Relaxed structures: Fm-3m Al(100) on Fm-3m NaCl(100)

2 cells of Al(100) on 1 of NaCl(100), with [010] along [011]; the film is strained by −1.3% and −1.3% in the plane and +1.6% along its normal. The learned potential PET-MAD placed the film on the substrate, for up to three pairs of terminations. DFT then relaxed up to 6 Å on each side of the interface, with the rest of the substrate held and the rest of the film rigid, and the same atoms of each slab alone.

The interface (Al12Cl7Na7), relaxed in r2SCAN+rVV10:
26
Lattice="3.9255 0 0 0 3.9255 0 0 0 43.2" pbc="T T F"
Cl 1.966 1.96 6.521
Na 0.003 3.925 6.628
Na 1.974 1.968 9.335
Cl 0.003 3.925 9.367
Na 0 0 12.134
Cl 1.963 1.963 12.134
Cl 0 0 14.909
Na 1.963 1.963 14.909
Na 0 0 17.685
Cl 1.963 1.963 17.685
Na 1.964 1.959 20.444
Cl 0.001 3.922 20.451
Cl 1.967 1.957 23.221
Na 0.004 3.92 23.188
Al 1.976 1.95 26.499
Al 0.013 3.914 26.62
Al 0.013 1.95 28.595
Al 1.976 3.913 28.595
Al 1.976 1.95 30.615
Al 0.014 3.913 30.635
Al 0.014 1.95 32.694
Al 1.976 3.913 32.694
Al 1.976 1.949 34.729
Al 0.013 3.912 34.729
Al 0.015 1.948 36.778
Al 1.977 3.911 36.778

The strained slab of Fm-3m Al(100) alone (Al12), relaxed in r2SCAN+rVV10:
12
Lattice="3.9255 0 0 0 3.9255 0 0 0 24" pbc="T T F"
Al 1.984 1.943 6.899
Al 0.021 3.906 6.899
Al 0.021 1.943 8.929
Al 1.984 3.906 8.929
Al 1.983 1.943 10.95
Al 0.021 3.905 10.95
Al 0.02 1.943 13.017
Al 1.983 3.905 13.017
Al 1.982 1.942 15.053
Al 0.02 3.905 15.053
Al 0.021 1.941 17.102
Al 1.984 3.904 17.102
